Relaxed structures from a DFT study of interstitial H in amorphous In-Zn oxide (In:Zn = 5:1)

They can include metastable forms and reference structures, such as a clean host or a free molecule. Learned potentials proposed many of the starting structures, and made any amorphous part.

A periodic cell (HIn60O102Zn12, charge -1), relaxed in r2SCAN:
175
Lattice="13.2563 0 0 0 13.2563 0 0 0 13.2563" pbc="T T T"
O 3.173 12.314 0.015
H 7.247 1.692 0.118
O 2.216 1.982 0.094
In 11.874 6.183 0.104
O 10.082 1.624 0.206
In 1.578 8.306 0.181
Zn 6.263 3.112 0.287
In 0.893 3.568 0.694
O 10.777 11.987 0.686
O 7.351 7.322 0.82
O 11.398 8.206 0.89
In 11.876 0.667 0.963
In 3.964 0.86 1.037
In 4.071 5.309 1.008
O 9.883 6.014 0.96
O 3.119 9.697 0.988
O 0.238 9.837 1.03
Zn 9.352 8.163 1.088
O 0.669 13.059 1.176
O 7.855 3.884 1.331
O 2.798 6.988 1.272
In 1.721 11.272 1.393
In 6.413 11.144 1.526
O 13.019 2.276 1.895
O 2.396 4.277 1.909
O 12.995 5.173 1.943
In 9.258 2.379 1.999
O 4.997 3.459 1.995
O 5.275 12.844 2.35
Zn 1.459 5.987 2.591
In 3.694 8.484 2.574
O 10.531 0.72 2.734
O 7.977 11.806 2.692
O 3.026 1.263 2.85
O 4.895 6.569 2.765
In 12.372 8.623 2.785
O 5.754 9.377 2.759
In 10.091 11.789 2.762
In 6.825 7.336 2.86
O 0.974 7.817 2.997
O 8.815 7.927 2.979
In 0.913 0.807 3.06
In 9.691 5.86 3.063
O 10.751 9.869 3.085
In 6.716 3.844 3.205
O 10.298 3.842 3.179
O 7.606 1.947 3.261
In 12.341 3.72 3.341
O 2.495 11.193 3.33
In 3.432 3.369 3.504
O 12.788 12.453 3.571
In 6.988 0.057 3.738
O 7.699 5.58 3.733
O 11.261 7.092 4.026
In 3.792 12.772 4.084
O 2.526 5.355 4.279
O 12.908 1.928 4.48
O 3.277 8.369 4.612
In 9.745 8.809 4.643
In 11.395 0.418 4.731
O 5.138 4.175 4.654
In 0.848 11.313 4.724
In 4.237 6.447 4.827
In 6.069 9.716 4.84
O 10.161 12.065 4.836
Zn 1.38 8.065 4.905
O 13.104 9.405 4.923
O 5.432 11.652 4.941
O 1.87 13.207 4.91
O 2.251 2.784 5.203
O 12.719 4.612 5.244
O 8.05 9.899 5.251
O 5.901 7.736 5.388
O 4.783 0.897 5.459
O 7.776 0.082 5.654
O 8.033 3.648 6.026
In 1.495 4.667 5.981
In 11.844 6.492 5.994
In 0.803 1.254 6.141
O 9.591 7.084 6.109
O 10.532 1.772 6.154
O 0.995 6.699 6.346
In 8.964 11.453 6.381
Zn 11.677 3.361 6.467
In 6.107 4.383 6.464
O 10.327 9.708 6.59
O 12.63 12.96 6.589
In 3.588 2.107 6.664
O 1.267 10.787 6.723
In 5.902 12.826 6.741
In 8.476 1.78 6.767
O 4.343 5.886 6.879
In 12.425 9.776 6.931
In 8.991 5.258 7
O 11.011 4.934 7.349
O 12.969 2.415 7.533
O 7.082 5.872 7.492
In 5.676 7.433 7.568
O 12.162 7.81 7.609
O 2.254 0.911 7.735
O 4.989 3.171 7.686
O 7.288 11.553 7.705
O 2.241 3.807 7.773
In 9.141 8.277 7.799
In 2.889 10.345 7.909
In 11.328 0.749 8.006
O 6.896 0.998 8.017
O 4.497 11.792 7.978
O 9.982 12.198 8.186
Zn 0.549 12.286 8.179
O 7.143 8.695 8.268
In 0.767 7.109 8.409
O 4.388 8.928 8.428
O 9.5 1.526 8.669
In 3.788 4.877 8.719
O 12.566 10.779 8.765
O 9.275 6.304 8.968
O 1.636 8.886 9.029
In 1.155 2.121 9.091
O 7.579 3.618 9.052
In 6.155 10.388 9.083
In 8.228 12.959 9.282
O 12.913 0.474 9.381
In 5.968 2.325 9.394
O 1.988 11.599 9.371
In 11.096 5.446 9.646
O 13.109 5.707 9.568
O 5.341 6.166 9.603
O 9.699 9.121 9.552
O 2.487 6.319 9.678
In 10.71 10.846 9.75
In 3.751 12.703 9.824
In 7.414 5.622 9.878
O 11.021 3.44 10.242
In 3.405 8.175 10.2
O 5.467 0.521 10.326
O 4.526 3.616 10.291
O 7.659 11.2 10.343
In 9.064 2.797 10.391
In 0.636 10.239 10.494
O 4.576 10.81 10.535
O 2.498 0.942 10.659
O 1.197 3.308 10.742
O 8.147 0.995 11.032
O 10.382 12.47 11.029
Zn 12.204 13.058 11.057
In 1.147 5.416 11.227
O 11.901 9.688 11.219
In 9.614 8.038 11.264
Zn 12.417 2.92 11.408
O 7.697 7.138 11.411
O 8.226 4.38 11.478
Zn 4.708 5.662 11.45
O 10.826 6.432 11.508
In 3.229 2.759 11.651
O 2.231 9.353 11.666
O 0.277 11.825 11.844
O 4.523 7.722 11.89
Zn 6.414 0.641 12.072
Zn 7.725 10.602 12.129
O 12.707 1.239 12.304
O 2.99 4.854 12.325
In 1.422 0.234 12.385
O 0.429 6.958 12.474
In 4.033 10.35 12.455
O 12.872 4.405 12.566
Zn 6.304 7.973 12.574
In 9.231 13.186 12.632
O 4.9 1.828 12.755
O 9.275 9.493 12.795
O 5.764 5.027 12.994
O 6.042 9.95 13.091
O 7.367 12.339 13.102
In 8.048 5.505 13.179
In 11.615 10.155 13.192

A periodic cell (HIn60O102Zn12, charge -1), relaxed in HSE06:
175
Lattice="13.2563 0 0 0 13.2563 0 0 0 13.2563" pbc="T T T"
O 3.135 12.342 0.05
H 7.256 1.729 0.081
O 2.168 1.984 0.091
In 11.888 6.183 0.099
O 10.079 1.607 0.237
In 1.558 8.31 0.194
Zn 6.238 3.108 0.33
In 0.874 3.557 0.723
O 10.789 11.97 0.707
O 7.389 7.28 0.78
O 11.419 8.222 0.894
In 11.873 0.651 0.983
In 3.919 0.827 1.035
In 4.059 5.317 0.992
O 9.917 6.009 0.957
O 3.138 9.691 0.979
O 0.261 9.849 1.022
Zn 9.377 8.169 1.067
O 0.641 13.041 1.202
O 7.872 3.896 1.341
O 2.811 7 1.262
In 1.754 11.275 1.373
In 6.429 11.182 1.524
O 13.016 2.259 1.914
O 2.406 4.278 1.893
In 9.266 2.385 2.008
O 5.011 3.523 2.018
O 12.999 5.135 1.954
O 5.297 12.855 2.378
In 3.739 8.476 2.543
Zn 1.46 5.981 2.581
O 10.533 0.714 2.743
O 7.981 11.832 2.694
O 3.03 1.275 2.849
O 4.923 6.589 2.757
In 6.846 7.343 2.794
In 12.35 8.633 2.797
O 5.782 9.374 2.756
In 10.089 11.788 2.773
In 9.698 5.865 3.046
O 0.914 7.786 2.988
O 8.82 7.94 2.955
In 0.914 0.793 3.07
O 10.753 9.878 3.131
In 6.729 3.877 3.21
O 10.303 3.852 3.169
O 7.609 1.98 3.254
In 12.333 3.702 3.348
O 2.486 11.242 3.318
In 3.443 3.388 3.496
O 12.796 12.459 3.615
In 7.01 0.093 3.721
O 7.714 5.607 3.707
O 11.229 7.09 4.045
In 3.796 12.783 4.095
O 2.554 5.358 4.27
O 12.904 1.927 4.486
O 3.265 8.348 4.549
In 9.721 8.799 4.647
In 11.397 0.414 4.736
O 5.163 4.198 4.664
In 0.875 11.325 4.733
In 4.25 6.463 4.821
In 6.075 9.725 4.823
O 10.122 12.1 4.838
Zn 1.375 8.053 4.881
O 13.13 9.429 4.929
O 1.874 13.229 4.914
O 5.369 11.617 4.988
O 2.262 2.797 5.18
O 12.72 4.612 5.237
O 8.046 9.903 5.247
O 5.857 7.778 5.43
O 4.761 0.88 5.491
O 7.736 0.101 5.643
In 1.496 4.671 5.948
In 11.829 6.478 5.988
In 0.786 1.258 6.138
O 10.519 1.766 6.145
O 8.022 3.661 6.081
O 9.557 7.105 6.128
O 1.008 6.686 6.342
In 8.961 11.45 6.38
Zn 11.669 3.359 6.468
In 6.097 4.396 6.485
O 10.322 9.712 6.584
O 12.622 12.971 6.593
In 3.565 2.11 6.652
O 1.299 10.8 6.727
In 5.889 12.81 6.745
In 8.468 1.773 6.758
O 4.36 5.905 6.886
In 12.421 9.774 6.912
In 8.978 5.284 7.01
O 10.993 4.942 7.323
O 12.952 2.408 7.534
O 7.064 5.88 7.53
In 5.677 7.464 7.562
O 12.177 7.809 7.56
O 2.226 0.94 7.723
O 4.968 3.17 7.671
O 2.23 3.821 7.734
O 7.291 11.553 7.693
In 9.126 8.298 7.803
In 2.896 10.348 7.936
In 11.318 0.744 7.993
O 6.896 0.985 8.018
O 4.51 11.789 8.028
O 9.978 12.199 8.191
Zn 0.549 12.271 8.18
O 7.137 8.708 8.289
In 0.752 7.105 8.39
O 4.385 8.925 8.462
O 9.498 1.536 8.648
In 3.761 4.873 8.683
O 12.569 10.756 8.748
O 9.283 6.291 8.964
O 1.643 8.861 9.014
In 1.126 2.102 9.085
O 7.529 3.619 9.089
In 6.149 10.409 9.096
In 8.233 12.96 9.271
O 12.892 0.468 9.367
In 5.942 2.314 9.364
O 1.997 11.586 9.383
O 9.744 9.11 9.539
O 13.087 5.75 9.588
In 11.087 5.444 9.668
O 5.308 6.133 9.664
O 2.464 6.282 9.667
In 10.728 10.844 9.743
In 7.419 5.639 9.87
In 3.758 12.682 9.892
In 3.387 8.097 10.183
O 5.439 0.572 10.35
O 10.993 3.452 10.265
O 4.464 3.58 10.266
O 7.668 11.209 10.328
In 9.041 2.802 10.37
In 0.65 10.23 10.492
O 4.628 10.874 10.594
O 2.473 0.911 10.676
O 1.177 3.296 10.715
O 8.176 0.993 11.014
O 10.396 12.439 11.043
Zn 12.214 13.048 11.055
In 1.134 5.394 11.225
O 11.921 9.701 11.22
In 9.631 8.049 11.253
Zn 12.396 2.91 11.428
Zn 4.742 5.37 11.387
O 7.728 7.149 11.363
O 8.247 4.405 11.462
O 10.836 6.45 11.514
O 2.191 9.292 11.65
In 3.188 2.711 11.651
O 0.285 11.819 11.833
O 4.565 8.01 11.872
Zn 6.42 0.671 12.078
Zn 7.741 10.628 12.126
O 12.682 1.222 12.317
O 2.996 4.834 12.303
In 1.401 0.217 12.415
In 4.11 10.118 12.416
O 0.453 6.911 12.518
Zn 6.361 7.95 12.528
O 12.881 4.391 12.575
In 9.249 13.2 12.614
O 4.856 1.832 12.794
O 9.297 9.486 12.773
O 5.756 5.035 12.997
O 6.125 9.959 13.141
O 7.402 12.369 13.1
In 8.092 5.473 13.178
In 11.643 10.166 13.185

A periodic cell (HIn60O102Zn12, charge -1), relaxed in r2SCAN:
175
Lattice="13.2563 0 0 0 13.2563 0 0 0 13.2563" pbc="T T T"
In 8.116 5.566 0.013
O 2.393 2.007 0.08
O 10.045 1.579 0.188
In 11.871 6.143 0.198
In 1.561 8.32 0.207
O 10.77 11.964 0.606
In 0.899 3.528 0.704
In 11.886 0.641 0.936
O 7.364 7.35 0.948
O 11.398 8.18 0.887
In 4.026 5.284 1.004
O 3.125 9.668 0.989
O 7.78 3.697 1.143
O 9.896 5.966 1.075
O 0.247 9.869 1.058
O 0.698 13.069 1.145
In 4.207 1.278 1.163
O 2.777 6.972 1.264
Zn 9.373 8.233 1.267
In 1.788 11.294 1.37
In 6.263 11.161 1.537
O 13.028 2.252 1.901
O 2.352 4.29 1.925
In 9.277 2.326 2.005
O 4.823 3.279 1.969
O 12.955 5.135 2.002
O 5.275 12.958 2.357
Zn 1.407 5.991 2.596
In 3.704 8.431 2.567
In 9.967 11.713 2.623
O 10.537 0.6 2.689
O 4.873 6.486 2.748
O 5.697 9.388 2.744
O 7.887 11.753 2.653
In 12.363 8.649 2.803
O 2.99 1.308 2.88
O 10.602 9.769 2.897
In 0.917 0.773 3.044
In 6.6 3.738 2.974
In 6.802 7.239 3.013
O 0.967 7.831 2.993
O 10.302 3.775 3.134
O 8.788 7.81 3.128
O 7.589 1.888 3.199
In 9.715 5.806 3.18
O 2.586 11.226 3.303
In 12.33 3.671 3.418
O 12.893 12.301 3.478
In 3.327 3.403 3.576
O 7.684 5.365 3.628
In 6.989 0.008 3.768
O 11.272 7.127 4.063
In 3.786 12.848 4.084
O 2.455 5.365 4.3
O 12.784 1.803 4.443
In 11.47 0.086 4.63
O 5.073 4.204 4.599
O 3.296 8.339 4.607
In 9.722 8.87 4.669
In 0.977 11.252 4.688
O 10.125 11.816 4.709
In 6.013 9.715 4.815
In 4.247 6.366 4.854
Zn 1.398 8.059 4.9
O 13.082 9.43 4.883
O 5.426 11.683 4.909
O 1.835 13.22 4.917
O 5.969 7.677 5.223
O 2.13 2.797 5.254
O 12.665 4.627 5.301
O 7.988 9.896 5.277
O 4.709 0.922 5.535
O 7.732 0.046 5.688
H 10.384 2.131 5.753
O 10.311 1.185 6.009
In 1.437 4.719 6.016
In 11.886 6.655 6.044
In 0.679 1.274 6.107
In 6.388 3.822 6.199
O 9.612 7.149 6.163
O 9.7 3.58 6.286
In 8.907 11.482 6.349
O 0.921 6.747 6.358
O 10.315 9.763 6.606
O 12.606 12.866 6.578
In 3.476 2.109 6.721
O 1.297 10.76 6.695
In 8.329 1.919 6.779
Zn 11.612 3.691 6.784
In 5.867 12.818 6.757
O 4.073 6.128 6.925
In 12.435 9.92 6.902
In 9.057 5.334 7.109
O 7.01 5.606 7.093
O 12.745 2.372 7.508
In 5.756 7.278 7.487
O 4.911 3.236 7.65
O 11.241 5.364 7.631
O 2.073 0.92 7.726
O 12.216 8.007 7.657
O 7.249 11.513 7.724
O 2.143 3.816 7.816
In 9.175 8.338 7.837
In 2.916 10.309 7.874
O 4.433 11.816 7.936
In 11.267 0.658 7.988
O 6.853 0.954 8.087
O 7.152 8.591 8.244
O 9.945 12.146 8.183
Zn 0.601 12.346 8.178
In 0.754 7.155 8.439
O 4.46 8.921 8.365
O 9.465 1.503 8.65
In 3.803 4.917 8.633
O 12.588 10.848 8.788
O 1.687 8.901 9.025
In 1.025 2.174 9.074
O 7.583 3.623 9.095
O 9.139 6.292 9.057
In 6.147 10.302 9.061
In 5.912 2.356 9.345
O 1.983 11.578 9.344
In 8.213 12.933 9.265
O 12.874 0.498 9.365
O 5.415 6.156 9.54
O 9.618 9.148 9.646
O 13.108 5.884 9.738
O 2.54 6.319 9.726
In 11.096 5.545 9.753
In 10.74 10.827 9.755
In 3.7 12.668 9.8
In 7.376 5.564 10.015
In 3.447 8.213 10.152
O 5.334 0.558 10.271
O 10.948 3.512 10.328
O 4.549 3.675 10.301
In 9.04 2.75 10.39
O 7.552 11.239 10.395
In 0.654 10.245 10.487
O 4.543 10.756 10.488
O 2.47 0.957 10.636
O 1.159 3.334 10.738
O 10.41 12.505 10.965
O 8.091 0.981 11.078
Zn 12.258 13.067 11.065
O 11.907 9.668 11.223
In 1.171 5.453 11.283
Zn 12.378 2.934 11.441
Zn 4.638 5.731 11.416
In 9.585 8.066 11.369
In 3.207 2.77 11.556
O 10.703 6.389 11.635
O 7.727 7.034 11.565
O 7.932 4.151 11.664
O 2.212 9.318 11.664
O 4.563 7.747 11.844
O 0.311 11.837 11.835
Zn 6.319 0.33 11.899
Zn 7.687 10.59 12.168
O 12.759 1.258 12.318
O 2.982 4.831 12.329
In 1.521 0.219 12.417
In 3.998 10.351 12.43
O 12.872 4.39 12.607
O 0.404 6.936 12.573
In 9.249 13.124 12.579
O 5.302 1.829 12.743
Zn 6.271 7.925 12.714
Zn 6.484 3.33 12.908
O 9.234 9.515 12.874
O 5.713 5.187 13.002
O 6.012 9.964 13.091
O 7.33 12.398 13.116
In 11.656 10.124 13.203
O 3.209 12.272 13.208

A periodic cell (HIn60O102Zn12, charge -1), relaxed in HSE06:
175
Lattice="13.2563 0 0 0 13.2563 0 0 0 13.2563" pbc="T T T"
In 8.127 5.554 0.003
O 2.418 2.019 0.069
O 10.051 1.55 0.199
In 11.877 6.164 0.183
In 1.57 8.318 0.22
O 10.793 11.934 0.63
In 0.903 3.542 0.721
In 11.901 0.633 0.947
O 7.352 7.31 0.935
O 11.398 8.203 0.905
In 4.015 5.282 0.998
O 3.13 9.651 1.006
O 0.266 9.867 1.045
O 9.907 5.987 1.051
In 4.235 1.333 1.192
O 7.803 3.725 1.158
Zn 9.36 8.204 1.219
O 0.706 13.065 1.159
O 2.783 6.971 1.276
In 1.794 11.286 1.37
In 6.293 11.16 1.542
O 13.051 2.249 1.901
O 2.371 4.282 1.927
In 9.293 2.334 1.991
O 4.842 3.307 1.997
O 12.969 5.119 1.999
O 5.304 12.951 2.385
Zn 1.415 5.987 2.602
In 3.75 8.414 2.552
In 9.988 11.712 2.642
O 7.908 11.768 2.647
O 10.55 0.607 2.676
O 4.894 6.49 2.746
O 5.726 9.387 2.746
In 12.349 8.648 2.82
O 3.012 1.317 2.88
In 0.934 0.777 3.045
In 6.625 3.752 2.986
In 6.817 7.235 3.002
O 0.918 7.806 3
O 10.639 9.792 2.981
O 10.32 3.793 3.092
O 8.794 7.821 3.098
O 7.608 1.903 3.174
In 9.721 5.812 3.15
O 2.558 11.269 3.301
In 12.334 3.674 3.41
O 12.89 12.343 3.507
In 3.347 3.421 3.588
O 7.707 5.38 3.614
In 7.024 0.03 3.745
O 11.249 7.115 4.082
In 3.794 12.842 4.085
O 2.482 5.362 4.305
O 12.792 1.827 4.433
In 11.457 0.138 4.625
O 5.102 4.206 4.606
O 3.298 8.316 4.565
In 9.709 8.848 4.671
In 0.972 11.291 4.7
O 10.098 11.893 4.712
In 6.027 9.711 4.812
In 4.263 6.374 4.854
Zn 1.402 8.065 4.888
O 13.113 9.459 4.892
O 1.84 13.252 4.913
O 5.364 11.631 4.955
O 2.145 2.809 5.248
O 5.966 7.686 5.229
O 12.678 4.64 5.285
O 7.997 9.894 5.268
O 4.687 0.891 5.556
O 7.695 0.042 5.675
H 10.329 2.172 5.803
O 10.287 1.213 6.01
In 1.441 4.725 6.002
In 11.894 6.657 6.044
In 0.664 1.286 6.094
In 6.378 3.813 6.23
O 9.601 7.168 6.188
O 9.698 3.596 6.298
In 8.906 11.486 6.336
O 0.935 6.741 6.363
O 10.317 9.774 6.59
O 12.593 12.895 6.566
In 3.461 2.095 6.708
O 1.317 10.79 6.699
In 8.289 1.917 6.786
Zn 11.61 3.715 6.765
In 5.856 12.793 6.751
O 4.102 6.125 6.922
In 12.437 9.93 6.889
In 9.063 5.348 7.105
O 7.02 5.598 7.098
O 12.729 2.381 7.487
In 5.766 7.262 7.501
O 4.878 3.218 7.65
O 11.248 5.386 7.63
O 12.244 8.021 7.615
O 2.043 0.951 7.714
O 7.249 11.493 7.698
O 2.123 3.842 7.8
In 9.148 8.375 7.818
In 2.914 10.326 7.893
In 11.243 0.655 7.968
O 4.452 11.806 7.985
O 6.826 0.915 8.105
O 7.138 8.596 8.246
O 9.934 12.139 8.192
Zn 0.595 12.356 8.178
In 0.75 7.17 8.431
O 4.446 8.924 8.384
O 9.447 1.496 8.632
In 3.787 4.914 8.619
O 12.592 10.846 8.772
In 0.979 2.191 9.037
O 1.684 8.905 9.031
In 6.117 10.316 9.043
O 7.527 3.577 9.138
O 9.127 6.247 9.071
In 8.199 12.912 9.249
O 12.844 0.515 9.343
In 5.863 2.327 9.34
O 1.99 11.589 9.346
O 5.419 6.11 9.531
O 9.678 9.117 9.622
O 13.09 5.933 9.745
O 2.536 6.32 9.722
In 11.089 5.534 9.753
In 10.761 10.816 9.753
In 3.705 12.657 9.847
In 7.368 5.523 10.017
In 3.431 8.211 10.154
O 5.309 0.573 10.322
O 4.488 3.646 10.289
In 9.02 2.727 10.376
O 10.914 3.517 10.351
O 7.535 11.218 10.364
In 0.673 10.261 10.492
O 4.543 10.761 10.517
O 2.45 0.947 10.648
O 1.108 3.344 10.692
O 10.446 12.459 10.991
O 8.135 0.939 11.069
Zn 12.283 13.073 11.058
O 11.95 9.7 11.224
In 1.144 5.47 11.274
In 9.545 8.035 11.329
Zn 4.606 5.71 11.401
In 3.101 2.796 11.509
Zn 12.35 2.937 11.469
O 10.72 6.412 11.621
O 7.715 7.001 11.555
O 7.943 4.141 11.674
O 2.214 9.304 11.672
O 4.56 7.727 11.82
O 0.344 11.857 11.82
Zn 6.365 0.322 11.913
Zn 7.67 10.575 12.146
O 12.757 1.256 12.332
O 2.93 4.831 12.32
In 1.534 0.218 12.44
In 3.989 10.338 12.443
O 12.887 4.397 12.614
O 0.412 6.937 12.596
In 9.286 13.1 12.578
Zn 6.26 7.904 12.704
O 5.418 1.768 12.845
O 9.212 9.468 12.83
Zn 6.495 3.335 12.93
O 5.672 5.163 12.991
O 5.998 9.965 13.11
O 7.389 12.356 13.108
In 11.683 10.116 13.196
O 3.18 12.224 13.199
